Relaxed structures from a DFT study of EtOH adsorbed on Ru(0001), with a full layer of H in fcc hollows

They can include metastable forms and reference structures, such as a clean host or a free molecule. Learned potentials proposed many of the starting structures, and made any amorphous part.

A slab (C2H22ORu64), relaxed in r2SCAN+rVV10 with the first 32 atoms held:
89
Lattice="10.788 0 0 -5.394 9.3427 0 0 0 28" pbc="T T F"
Ru 0 1.557 5
Ru 2.697 1.557 5
Ru 5.394 1.557 5
Ru 8.091 1.557 5
Ru -1.349 3.893 5
Ru 1.349 3.893 5
Ru 4.045 3.893 5
Ru 6.743 3.893 5
Ru -2.697 6.229 5
Ru 0 6.229 5
Ru 2.697 6.229 5
Ru 5.394 6.229 5
Ru -4.045 8.564 5
Ru -1.349 8.564 5
Ru 1.349 8.564 5
Ru 4.045 8.564 5
Ru 1.349 0.779 7.126
Ru 4.045 0.779 7.126
Ru 6.743 0.779 7.126
Ru 9.44 0.779 7.126
Ru 0 3.114 7.126
Ru 2.697 3.114 7.126
Ru 5.394 3.114 7.126
Ru 8.091 3.114 7.126
Ru -1.349 5.45 7.126
Ru 1.349 5.45 7.126
Ru 4.045 5.45 7.126
Ru 6.743 5.45 7.126
Ru -2.697 7.786 7.126
Ru 0 7.786 7.126
Ru 2.697 7.786 7.126
Ru 5.394 7.786 7.126
Ru 0.005 1.555 9.232
Ru 2.702 1.553 9.234
Ru 5.399 1.556 9.237
Ru 8.097 1.554 9.232
Ru -1.344 3.891 9.229
Ru 1.354 3.891 9.229
Ru 4.052 3.89 9.237
Ru 6.746 3.889 9.236
Ru -2.692 6.225 9.23
Ru 0.005 6.226 9.235
Ru 2.701 6.225 9.23
Ru 5.4 6.226 9.233
Ru -4.04 8.561 9.232
Ru -1.343 8.561 9.229
Ru 1.352 8.561 9.229
Ru 4.051 8.561 9.232
Ru 1.356 0.773 11.338
Ru 4.052 0.773 11.338
Ru 6.751 0.771 11.337
Ru 9.448 0.774 11.336
Ru 0.008 3.112 11.335
Ru 2.702 3.111 11.336
Ru 5.4 3.114 11.343
Ru 8.1 3.111 11.338
Ru -1.341 5.445 11.336
Ru 1.357 5.445 11.337
Ru 4.054 5.446 11.338
Ru 6.748 5.446 11.339
Ru -2.689 7.781 11.336
Ru 0.007 7.781 11.336
Ru 2.704 7.78 11.335
Ru 5.402 7.782 11.337
H 5.411 0.001 12.373
H -1.337 2.333 12.372
H 1.352 2.328 12.369
H 4.023 2.314 12.35
H 6.79 2.305 12.357
H 0.012 4.666 12.373
H 2.713 4.666 12.374
H 5.403 4.709 12.369
H 8.093 4.657 12.377
H -4.033 7.002 12.373
H -1.338 7.001 12.373
H 1.357 6.999 12.372
H 4.054 7.004 12.372
H -5.384 9.338 12.374
H -2.689 9.336 12.375
H 2.707 9.335 12.373
H 4.545 1.191 14.403
H 6.311 2.745 14.434
H 2.797 2.977 14.484
O 5.415 3.076 14.559
C 4.618 2.027 15.114
C 3.25 2.592 15.401
H 2.596 1.818 15.806
H 5.082 1.646 16.031
H 3.315 3.411 16.119

A slab (C2H22ORu64), relaxed in r2SCAN+rVV10 with the first 32 atoms held:
89
Lattice="10.788 0 0 -5.394 9.3427 0 0 0 28" pbc="T T F"
Ru 0 1.557 5
Ru 2.697 1.557 5
Ru 5.394 1.557 5
Ru 8.091 1.557 5
Ru -1.349 3.893 5
Ru 1.349 3.893 5
Ru 4.045 3.893 5
Ru 6.743 3.893 5
Ru -2.697 6.229 5
Ru 0 6.229 5
Ru 2.697 6.229 5
Ru 5.394 6.229 5
Ru -4.045 8.564 5
Ru -1.349 8.564 5
Ru 1.349 8.564 5
Ru 4.045 8.564 5
Ru 1.349 0.779 7.126
Ru 4.045 0.779 7.126
Ru 6.743 0.779 7.126
Ru 9.44 0.779 7.126
Ru 0 3.114 7.126
Ru 2.697 3.114 7.126
Ru 5.394 3.114 7.126
Ru 8.091 3.114 7.126
Ru -1.349 5.45 7.126
Ru 1.349 5.45 7.126
Ru 4.045 5.45 7.126
Ru 6.743 5.45 7.126
Ru -2.697 7.786 7.126
Ru 0 7.786 7.126
Ru 2.697 7.786 7.126
Ru 5.394 7.786 7.126
Ru 0.005 1.554 9.234
Ru 2.702 1.555 9.234
Ru 5.399 1.555 9.229
Ru 8.097 1.555 9.232
Ru -1.344 3.89 9.231
Ru 1.354 3.89 9.233
Ru 4.051 3.89 9.23
Ru 6.747 3.89 9.234
Ru -2.693 6.225 9.23
Ru 0.005 6.226 9.232
Ru 2.702 6.226 9.232
Ru 5.399 6.226 9.231
Ru -4.041 8.562 9.236
Ru -1.343 8.561 9.233
Ru 1.354 8.562 9.232
Ru 4.05 8.561 9.233
Ru 1.351 0.774 11.338
Ru 4.056 0.776 11.337
Ru 6.75 0.775 11.336
Ru 9.449 0.774 11.339
Ru 0.005 3.11 11.336
Ru 2.704 3.111 11.34
Ru 5.402 3.11 11.336
Ru 8.1 3.109 11.338
Ru -1.342 5.446 11.336
Ru 1.356 5.447 11.337
Ru 4.053 5.445 11.336
Ru 6.75 5.446 11.337
Ru -2.689 7.777 11.335
Ru 0.008 7.78 11.338
Ru 2.704 7.781 11.337
Ru 5.4 7.783 11.339
H -2.663 9.329 12.343
H -1.336 2.328 12.376
H 4.049 2.326 12.378
H 6.754 2.33 12.373
H 1.356 2.36 12.366
H -2.687 4.667 12.374
H 0.008 4.668 12.371
H 2.707 4.663 12.374
H 5.406 4.665 12.372
H -1.333 6.999 12.374
H 1.357 7.002 12.375
H 4.055 7.001 12.373
H 6.744 7 12.37
H 0.01 9.337 12.37
H 2.705 9.338 12.372
H 5.39 9.324 12.377
H 2.422 1.266 14.162
H -3.095 8.182 14.307
H 4.42 0.094 14.744
O 1.784 0.81 14.724
C -3.03 8.916 15.126
C -1.591 9.068 15.57
H -1.18 8.106 15.884
H -3.659 8.548 15.939
H 3.882 0.428 16.4

A slab (C2H22ORu64), relaxed in r2SCAN+rVV10 with the first 32 atoms held:
89
Lattice="10.788 0 0 -5.394 9.3427 0 0 0 28" pbc="T T F"
Ru 0 1.557 5
Ru 2.697 1.557 5
Ru 5.394 1.557 5
Ru 8.091 1.557 5
Ru -1.349 3.893 5
Ru 1.349 3.893 5
Ru 4.045 3.893 5
Ru 6.743 3.893 5
Ru -2.697 6.229 5
Ru 0 6.229 5
Ru 2.697 6.229 5
Ru 5.394 6.229 5
Ru -4.045 8.564 5
Ru -1.349 8.564 5
Ru 1.349 8.564 5
Ru 4.045 8.564 5
Ru 1.349 0.779 7.126
Ru 4.045 0.779 7.126
Ru 6.743 0.779 7.126
Ru 9.44 0.779 7.126
Ru 0 3.114 7.126
Ru 2.697 3.114 7.126
Ru 5.394 3.114 7.126
Ru 8.091 3.114 7.126
Ru -1.349 5.45 7.126
Ru 1.349 5.45 7.126
Ru 4.045 5.45 7.126
Ru 6.743 5.45 7.126
Ru -2.697 7.786 7.126
Ru 0 7.786 7.126
Ru 2.697 7.786 7.126
Ru 5.394 7.786 7.126
Ru 0.007 1.554 9.238
Ru 2.7 1.554 9.239
Ru 5.399 1.556 9.228
Ru 8.096 1.555 9.229
Ru -1.344 3.889 9.229
Ru 1.354 3.89 9.234
Ru 4.051 3.889 9.228
Ru 6.747 3.89 9.236
Ru -2.693 6.226 9.228
Ru 0.005 6.225 9.231
Ru 2.703 6.226 9.231
Ru 5.4 6.225 9.228
Ru -4.041 8.564 9.239
Ru -1.343 8.562 9.233
Ru 1.354 8.562 9.231
Ru 4.05 8.561 9.233
Ru 1.355 0.775 11.348
Ru 4.054 0.774 11.338
Ru 6.749 0.776 11.334
Ru 9.446 0.776 11.337
Ru 0.006 3.11 11.337
Ru 2.704 3.111 11.34
Ru 5.401 3.109 11.336
Ru 8.102 3.108 11.337
Ru -1.343 5.445 11.334
Ru 1.356 5.447 11.336
Ru 4.053 5.445 11.335
Ru 6.75 5.447 11.337
Ru -2.689 7.78 11.335
Ru 0.009 7.781 11.336
Ru 2.703 7.781 11.336
Ru 5.401 7.781 11.339
H -1.329 2.323 12.379
H 4.042 2.323 12.379
H 6.753 2.331 12.372
H 1.362 2.393 12.363
H -2.688 4.666 12.373
H 0.006 4.67 12.37
H 2.709 4.665 12.373
H 5.406 4.665 12.372
H -4.04 7.013 12.374
H -1.332 6.996 12.368
H 1.358 7.002 12.374
H 4.056 6.999 12.373
H -2.637 9.314 12.355
H 0.01 9.336 12.373
H 2.703 9.338 12.371
H 5.351 9.306 12.355
O 1.25 0.79 14.398
H -2.619 7.879 14.434
H 5.717 8.351 14.565
H 2.05 1.218 14.724
C -4.358 8.937 15.152
C -3.084 8.155 15.382
H -3.291 7.24 15.941
H -2.363 8.742 15.959
H -4.84 9.186 16.105

A slab (C2H22ORu64), relaxed in rev-vdW-DF2 with the first 32 atoms held:
89
Lattice="10.8452 0 0 -5.4226 9.3922 0 0 0 28.1484" pbc="T T F"
Ru 0 1.565 5.027
Ru 2.711 1.565 5.027
Ru 5.423 1.565 5.027
Ru 8.134 1.565 5.027
Ru -1.356 3.914 5.027
Ru 1.356 3.914 5.027
Ru 4.066 3.914 5.027
Ru 6.779 3.914 5.027
Ru -2.711 6.262 5.027
Ru 0 6.262 5.027
Ru 2.711 6.262 5.027
Ru 5.423 6.262 5.027
Ru -4.066 8.609 5.027
Ru -1.356 8.609 5.027
Ru 1.356 8.609 5.027
Ru 4.066 8.609 5.027
Ru 1.356 0.783 7.164
Ru 4.066 0.783 7.164
Ru 6.779 0.783 7.164
Ru 9.49 0.783 7.164
Ru 0 3.131 7.164
Ru 2.711 3.131 7.164
Ru 5.423 3.131 7.164
Ru 8.134 3.131 7.164
Ru -1.356 5.479 7.164
Ru 1.356 5.479 7.164
Ru 4.066 5.479 7.164
Ru 6.779 5.479 7.164
Ru -2.711 7.827 7.164
Ru 0 7.827 7.164
Ru 2.711 7.827 7.164
Ru 5.423 7.827 7.164
Ru 0.006 1.562 9.284
Ru 2.715 1.562 9.285
Ru 5.427 1.563 9.278
Ru 8.139 1.564 9.277
Ru -1.351 3.91 9.279
Ru 1.361 3.911 9.281
Ru 4.072 3.91 9.279
Ru 6.783 3.911 9.283
Ru -2.707 6.259 9.278
Ru 0.005 6.258 9.28
Ru 2.717 6.259 9.28
Ru 5.428 6.258 9.277
Ru -4.061 8.608 9.284
Ru -1.351 8.607 9.281
Ru 1.361 8.607 9.281
Ru 4.072 8.606 9.28
Ru 1.364 0.781 11.402
Ru 4.075 0.78 11.395
Ru 6.784 0.78 11.394
Ru 9.494 0.781 11.394
Ru 0.008 3.128 11.396
Ru 2.718 3.127 11.396
Ru 5.428 3.126 11.396
Ru 8.142 3.126 11.396
Ru -1.349 5.475 11.394
Ru 1.363 5.476 11.395
Ru 4.074 5.474 11.394
Ru 6.785 5.475 11.395
Ru -2.704 7.824 11.398
Ru 0.007 7.823 11.395
Ru 2.717 7.822 11.395
Ru 5.429 7.82 11.396
H -1.342 2.341 12.44
H 4.069 2.34 12.444
H 6.788 2.344 12.441
H 1.368 2.373 12.434
H -2.702 4.689 12.441
H 0.008 4.695 12.438
H 2.721 4.692 12.441
H 5.432 4.69 12.44
H -4.059 7.05 12.445
H -1.348 7.039 12.44
H 1.366 7.039 12.441
H 4.079 7.041 12.441
H -2.668 9.37 12.434
H 0.012 9.388 12.439
H 2.716 9.387 12.438
H 5.399 9.365 12.417
H 10.017 0.769 14.482
H -4.186 9.035 14.472
H 0.23 3.041 14.607
O 1.253 0.598 14.658
C -0.018 0.98 15.209
C 0.035 2.46 15.521
H -0.923 2.795 15.944
H -0.227 0.394 16.122
H 0.835 2.675 16.243

A slab (C2H22ORu64), relaxed in vdW-DF2 with the first 32 atoms held:
89
Lattice="11.1785 0 0 -5.5893 9.6809 0 0 0 29.0136" pbc="T T F"
Ru 0 1.613 5.181
Ru 2.795 1.613 5.181
Ru 5.589 1.613 5.181
Ru 8.384 1.613 5.181
Ru -1.398 4.034 5.181
Ru 1.398 4.034 5.181
Ru 4.191 4.034 5.181
Ru 6.987 4.034 5.181
Ru -2.795 6.455 5.181
Ru 0 6.455 5.181
Ru 2.795 6.455 5.181
Ru 5.589 6.455 5.181
Ru -4.191 8.874 5.181
Ru -1.398 8.874 5.181
Ru 1.398 8.874 5.181
Ru 4.191 8.874 5.181
Ru 1.398 0.807 7.384
Ru 4.191 0.807 7.384
Ru 6.987 0.807 7.384
Ru 9.782 0.807 7.384
Ru 0 3.227 7.384
Ru 2.795 3.227 7.384
Ru 5.589 3.227 7.384
Ru 8.384 3.227 7.384
Ru -1.398 5.647 7.384
Ru 1.398 5.647 7.384
Ru 4.191 5.647 7.384
Ru 6.987 5.647 7.384
Ru -2.795 8.068 7.384
Ru 0 8.068 7.384
Ru 2.795 8.068 7.384
Ru 5.589 8.068 7.384
Ru 0.007 1.61 9.569
Ru 2.8 1.61 9.57
Ru 5.595 1.611 9.564
Ru 8.389 1.611 9.563
Ru -1.392 4.03 9.563
Ru 1.403 4.031 9.566
Ru 4.198 4.03 9.564
Ru 6.992 4.031 9.569
Ru -2.79 6.451 9.563
Ru 0.005 6.451 9.565
Ru 2.801 6.451 9.565
Ru 5.596 6.45 9.563
Ru -4.186 8.872 9.569
Ru -1.392 8.871 9.567
Ru 1.403 8.871 9.566
Ru 4.197 8.871 9.566
Ru 1.406 0.805 11.749
Ru 4.199 0.804 11.747
Ru 6.992 0.804 11.745
Ru 9.786 0.805 11.746
Ru 0.007 3.224 11.745
Ru 2.802 3.224 11.747
Ru 5.594 3.223 11.747
Ru 8.392 3.222 11.747
Ru -1.391 5.643 11.745
Ru 1.404 5.644 11.746
Ru 4.199 5.643 11.745
Ru 6.993 5.644 11.746
Ru -2.788 8.065 11.749
Ru 0.007 8.064 11.746
Ru 2.8 8.063 11.746
Ru 5.595 8.062 11.747
H -1.386 2.413 12.771
H 1.404 2.445 12.757
H 4.193 2.415 12.773
H 6.994 2.418 12.768
H -2.789 4.835 12.769
H 0.006 4.839 12.768
H 2.801 4.838 12.769
H 5.596 4.836 12.768
H -4.186 7.268 12.775
H -1.392 7.257 12.769
H 1.404 7.257 12.77
H 4.2 7.258 12.77
H -2.762 9.661 12.762
H 0.009 9.678 12.768
H 2.799 9.678 12.768
H 5.567 9.66 12.752
H 10.438 0.831 15.069
H 0.302 3.119 15.071
H -4.245 9.388 15.064
O 1.353 0.671 15.182
C 0.074 1.079 15.761
C 0.134 2.582 16.007
H -0.807 2.929 16.438
H -0.094 0.536 16.698
H 0.946 2.826 16.695
